Relaxed structures from a DFT study of the fcc Ir(111) / D022 Al3Nb(112) junction

They can include metastable forms and reference structures, such as a clean host or a free molecule. Learned potentials proposed many of the starting structures, and made any amorphous part.

The stack (45 Al, 65 Ir and 15 Nb atoms), relaxed in r2SCAN under constraints:
125
Lattice="7.31 0 0 2.7719 11.3424 0 0 0 34" pbc="T T F"
Ir 3.065 0.567 6.5
Ir 0.467 1.439 6.5
Ir 5.178 2.312 6.5
Ir 2.58 3.184 6.5
Ir 7.292 4.057 6.5
Ir 4.693 4.929 6.5
Ir 2.095 5.802 6.5
Ir 6.807 6.674 6.5
Ir 4.208 7.547 6.5
Ir 8.92 8.419 6.5
Ir 6.322 9.292 6.5
Ir 3.723 10.164 6.5
Ir 8.435 11.037 6.5
Ir 1.51 0.279 8.722
Ir 6.221 1.151 8.722
Ir 3.623 2.024 8.722
Ir 1.025 2.896 8.722
Ir 5.736 3.769 8.722
Ir 3.138 4.641 8.722
Ir 7.85 5.514 8.722
Ir 5.251 6.386 8.722
Ir 2.653 7.259 8.722
Ir 7.365 8.131 8.722
Ir 4.766 9.004 8.722
Ir 9.478 9.876 8.722
Ir 6.88 10.749 8.722
Ir 4.669 0.865 10.925
Ir 2.074 1.74 10.922
Ir 6.78 2.615 10.921
Ir 4.185 3.481 10.934
Ir 1.588 4.358 10.912
Ir 6.291 5.229 10.923
Ir 3.701 6.098 10.928
Ir 8.407 6.97 10.928
Ir 5.803 7.85 10.908
Ir 3.208 8.714 10.917
Ir 7.94 9.591 10.92
Ir 5.331 10.467 10.915
Ir 10.034 11.337 10.918
Ir 0.516 1.462 13.122
Ir 2.623 3.196 13.14
Ir 7.368 4.089 13.13
Ir 6.825 6.696 13.125
Ir 4.268 7.572 13.13
Ir 6.392 9.303 13.11
Ir 3.775 10.179 13.121
Ir 3.11 0.58 13.156
Ir 5.247 2.325 13.155
Ir 4.731 4.927 13.176
Ir 2.155 5.804 13.155
Ir 8.957 8.409 13.16
Ir 8.486 11.038 13.152
Ir 1.517 0.296 15.332
Ir 3.704 1.996 15.339
Ir 7.881 5.567 15.311
Ir 4.858 9.063 15.324
Ir 9.571 9.839 15.328
Ir 6.242 1.126 15.444
Ir 1.06 2.906 15.395
Ir 5.838 3.788 15.368
Ir 5.23 6.396 15.363
Ir 2.704 7.254 15.407
Ir 6.941 10.776 15.395
Ir 7.392 8.136 15.482
Ir 3.158 4.599 15.574
Al 2.705 2.83 17.473
Al 6.251 6.712 17.537
Al 7.357 1.963 17.578
Al 3.465 5.84 17.638
Al 8.764 7.663 17.575
Al 6.791 9.497 17.583
Al 9.512 10.59 17.637
Nb 4.676 0.967 17.721
Al 5.305 3.843 17.735
Nb 8.037 4.64 17.668
Nb 4.046 8.513 17.665
Al 4.881 11.326 17.694
Al 6.426 0.848 19.931
Nb 1.788 1.778 19.91
Al 4.429 2.702 19.946
Al 7.098 3.635 19.931
Al 2.485 4.609 19.907
Nb 5.149 5.581 19.9
Al 7.832 6.488 19.893
Al 5.846 8.395 19.883
Nb 8.508 9.342 19.909
Al 3.849 10.278 19.937
Al 3.165 7.46 19.952
Al 6.529 11.219 19.956
Al 0.836 0.69 22.217
Al 3.509 1.637 22.23
Nb 6.175 2.584 22.228
Al 1.53 3.529 22.215
Al 4.199 4.471 22.21
Al 6.877 5.421 22.211
Nb 2.226 6.364 22.215
Al 4.89 7.315 22.219
Al 7.554 8.243 22.208
Al 2.918 9.201 22.224
Nb 5.585 10.138 22.218
Al 8.25 11.087 22.225
Al 2.565 0.554 24.52
Al 5.236 1.503 24.518
Al 7.907 2.452 24.516
Nb 3.261 3.393 24.518
Al 5.925 4.335 24.52
Al 8.597 5.284 24.518
Al 3.958 6.232 24.516
Nb 6.622 7.174 24.518
Al 9.286 8.115 24.52
Al 4.647 9.064 24.518
Al 7.318 10.013 24.516
Nb 9.983 10.955 24.518
Nb 4.285 0.413 26.809
Al 6.949 1.355 26.811
Al 2.311 2.304 26.809
Al 4.982 3.253 26.807
Nb 7.646 4.194 26.809
Al 3 5.136 26.811
Al 5.671 6.085 26.809
Al 8.342 7.033 26.807
Nb 3.697 7.975 26.809
Al 6.361 8.916 26.811
Al 9.032 9.865 26.809
Al 4.393 10.814 26.807

The stack (45 Al, 65 Ir and 15 Nb atoms), relaxed in r2SCAN under constraints:
125
Lattice="7.31 0 0 2.7719 11.3424 0 0 0 34" pbc="T T F"
Ir 3.065 0.567 6.5
Ir 0.467 1.439 6.5
Ir 5.178 2.312 6.5
Ir 2.58 3.184 6.5
Ir 7.292 4.057 6.5
Ir 4.693 4.929 6.5
Ir 2.095 5.802 6.5
Ir 6.807 6.674 6.5
Ir 4.208 7.547 6.5
Ir 8.92 8.419 6.5
Ir 6.322 9.292 6.5
Ir 3.723 10.164 6.5
Ir 8.435 11.037 6.5
Ir 1.51 0.279 8.722
Ir 6.221 1.151 8.722
Ir 3.623 2.024 8.722
Ir 1.025 2.896 8.722
Ir 5.736 3.769 8.722
Ir 3.138 4.641 8.722
Ir 7.85 5.514 8.722
Ir 5.251 6.386 8.722
Ir 2.653 7.259 8.722
Ir 7.365 8.131 8.722
Ir 4.766 9.004 8.722
Ir 9.478 9.876 8.722
Ir 6.88 10.749 8.722
Ir 4.662 0.86 10.917
Ir 2.084 1.738 10.919
Ir 6.785 2.614 10.915
Ir 4.178 3.484 10.918
Ir 1.584 4.355 10.924
Ir 6.299 5.23 10.922
Ir 3.695 6.104 10.922
Ir 8.411 6.97 10.935
Ir 5.813 7.848 10.911
Ir 3.207 8.719 10.922
Ir 7.928 9.587 10.928
Ir 5.324 10.459 10.928
Ir 10.028 11.34 10.909
Ir 0.534 1.451 13.109
Ir 5.229 2.326 13.121
Ir 4.74 4.951 13.125
Ir 6.847 6.687 13.141
Ir 4.283 7.579 13.128
Ir 3.74 10.186 13.124
Ir 8.492 11.06 13.132
Ir 3.1 0.556 13.161
Ir 2.63 3.185 13.15
Ir 7.337 4.071 13.155
Ir 2.161 5.814 13.156
Ir 8.956 8.415 13.175
Ir 6.382 9.293 13.153
Ir 6.308 1.21 15.33
Ir 3.715 1.986 15.327
Ir 5.748 3.787 15.326
Ir 7.926 5.488 15.343
Ir 4.795 9.059 15.304
Ir 1.086 2.924 15.388
Ir 5.281 6.397 15.397
Ir 2.755 7.276 15.368
Ir 9.457 9.884 15.358
Ir 6.926 10.745 15.411
Ir 1.528 0.285 15.48
Ir 3.157 4.612 15.454
Ir 7.386 8.09 15.594
Al 6.888 6.329 17.472
Al 3.13 10.234 17.546
Al 0.891 1.665 17.578
Al 3.607 2.758 17.626
Al 4.222 5.486 17.586
Al 7.645 9.358 17.648
Al 5.647 11.177 17.575
Nb 5.464 0.69 17.669
Al 6.288 3.499 17.707
Nb 1.549 4.475 17.721
Al 2.161 7.37 17.717
Nb 4.914 8.152 17.667
Al 7.259 0.569 19.886
Nb 2.61 1.514 19.909
Al 5.258 2.451 19.94
Al 3.298 4.361 19.932
Nb 5.97 5.294 19.911
Al 8.615 6.217 19.941
Al 3.97 7.152 19.931
Al 6.668 8.123 19.908
Nb 9.334 9.097 19.9
Al 4.708 10.003 19.893
Al 7.939 3.389 19.957
Al 7.352 10.979 19.956
Al 1.656 0.416 22.209
Al 4.33 1.374 22.226
Nb 6.997 2.311 22.22
Al 2.352 3.26 22.226
Al 5.02 4.206 22.218
Al 7.692 5.153 22.229
Nb 3.048 6.099 22.228
Al 5.713 7.045 22.216
Al 8.382 7.985 22.21
Al 3.75 8.936 22.211
Nb 6.41 9.879 22.215
Al 9.074 10.83 22.22
Al 3.388 0.289 24.521
Al 6.059 1.238 24.519
Al 1.42 2.187 24.517
Nb 4.084 3.128 24.519
Al 6.748 4.07 24.521
Al 2.109 5.019 24.519
Al 4.781 5.968 24.517
Nb 7.445 6.909 24.519
Al 2.799 7.851 24.521
Al 5.47 8.799 24.519
Al 8.141 9.748 24.517
Nb 3.495 10.69 24.519
Nb 5.108 0.148 26.81
Al 0.462 1.09 26.812
Al 3.133 2.039 26.81
Al 5.805 2.988 26.808
Nb 1.159 3.929 26.81
Al 3.823 4.871 26.812
Al 6.494 5.82 26.81
Al 1.855 6.769 26.808
Nb 4.519 7.71 26.81
Al 7.183 8.652 26.812
Al 2.545 9.6 26.81
Al 5.216 10.549 26.808

One of the parted halves (65 Ir atoms), relaxed in r2SCAN with the first 26 atoms held:
65
Lattice="7.31 0 0 2.7719 11.3424 0 0 0 34" pbc="T T F"
Ir 3.065 0.567 6.5
Ir 0.467 1.439 6.5
Ir 5.178 2.312 6.5
Ir 2.58 3.184 6.5
Ir 7.292 4.057 6.5
Ir 4.693 4.929 6.5
Ir 2.095 5.802 6.5
Ir 6.807 6.674 6.5
Ir 4.208 7.547 6.5
Ir 8.92 8.419 6.5
Ir 6.322 9.292 6.5
Ir 3.723 10.164 6.5
Ir 8.435 11.037 6.5
Ir 1.51 0.279 8.722
Ir 6.221 1.151 8.722
Ir 3.623 2.024 8.722
Ir 1.025 2.896 8.722
Ir 5.736 3.769 8.722
Ir 3.138 4.641 8.722
Ir 7.85 5.514 8.722
Ir 5.251 6.386 8.722
Ir 2.653 7.259 8.722
Ir 7.365 8.131 8.722
Ir 4.766 9.004 8.722
Ir 9.478 9.876 8.722
Ir 6.88 10.749 8.722
Ir 4.67 0.864 10.931
Ir 2.071 1.737 10.931
Ir 6.783 2.61 10.931
Ir 4.185 3.482 10.931
Ir 1.586 4.354 10.931
Ir 6.298 5.227 10.931
Ir 3.699 6.1 10.931
Ir 8.411 6.972 10.931
Ir 5.813 7.844 10.931
Ir 3.215 8.717 10.931
Ir 7.926 9.589 10.931
Ir 5.328 10.462 10.931
Ir 10.04 11.334 10.931
Ir 3.118 0.578 13.149
Ir 0.52 1.45 13.149
Ir 5.232 2.323 13.149
Ir 2.633 3.195 13.149
Ir 7.344 4.068 13.149
Ir 4.746 4.94 13.149
Ir 2.147 5.813 13.149
Ir 6.859 6.685 13.149
Ir 4.261 7.558 13.149
Ir 8.973 8.43 13.15
Ir 6.374 9.303 13.15
Ir 3.776 10.175 13.149
Ir 8.488 11.048 13.149
Ir 1.567 0.29 15.324
Ir 6.28 1.163 15.324
Ir 3.681 2.036 15.323
Ir 1.083 2.908 15.324
Ir 5.794 3.78 15.324
Ir 3.195 4.653 15.323
Ir 7.907 5.525 15.324
Ir 5.308 6.397 15.324
Ir 2.71 7.27 15.324
Ir 7.422 8.143 15.324
Ir 4.824 9.015 15.324
Ir 9.535 9.888 15.324
Ir 6.938 10.761 15.324

One of the parted halves (45 Al and 15 Nb atoms), relaxed in r2SCAN with the first 24 atoms held:
60
Lattice="7.31 0 0 2.7719 11.3424 0 0 0 34" pbc="T T F"
Al 2.565 0.554 24.52
Al 5.236 1.503 24.518
Al 7.907 2.452 24.516
Nb 3.261 3.393 24.518
Al 5.925 4.335 24.52
Al 8.597 5.284 24.518
Al 3.958 6.232 24.516
Nb 6.622 7.174 24.518
Al 9.286 8.115 24.52
Al 4.647 9.064 24.518
Al 7.318 10.013 24.516
Nb 9.983 10.955 24.518
Nb 4.285 0.413 26.809
Al 6.949 1.355 26.811
Al 2.311 2.304 26.809
Al 4.982 3.253 26.807
Nb 7.646 4.194 26.809
Al 3 5.136 26.811
Al 5.671 6.085 26.809
Al 8.342 7.033 26.807
Nb 3.697 7.975 26.809
Al 6.361 8.916 26.811
Al 9.032 9.865 26.809
Al 4.393 10.814 26.807
Al 2.768 2.897 17.46
Al 6.129 6.678 17.461
Al 9.49 10.458 17.46
Al 2.086 0.016 17.632
Al 7.361 1.988 17.641
Al 5.447 3.797 17.631
Al 3.412 5.768 17.641
Al 8.807 7.577 17.631
Al 6.773 9.549 17.642
Nb 4.693 0.952 17.709
Nb 8.053 4.733 17.709
Nb 4.104 8.514 17.709
Al 6.423 0.819 19.903
Nb 1.782 1.772 19.912
Al 4.441 2.704 19.905
Al 7.107 3.647 19.941
Al 2.473 4.6 19.903
Nb 5.142 5.552 19.913
Al 7.801 6.485 19.906
Al 3.157 7.427 19.941
Al 5.834 8.38 19.903
Nb 8.503 9.333 19.913
Al 3.852 10.265 19.905
Al 6.518 11.209 19.941
Al 0.834 0.684 22.208
Al 3.51 1.637 22.215
Nb 6.174 2.579 22.23
Al 1.528 3.524 22.218
Al 4.195 4.466 22.209
Al 6.871 5.417 22.215
Nb 2.224 6.36 22.23
Al 4.888 7.305 22.218
Al 7.556 8.247 22.209
Al 2.922 9.198 22.215
Nb 5.585 10.141 22.229
Al 8.249 11.086 22.218
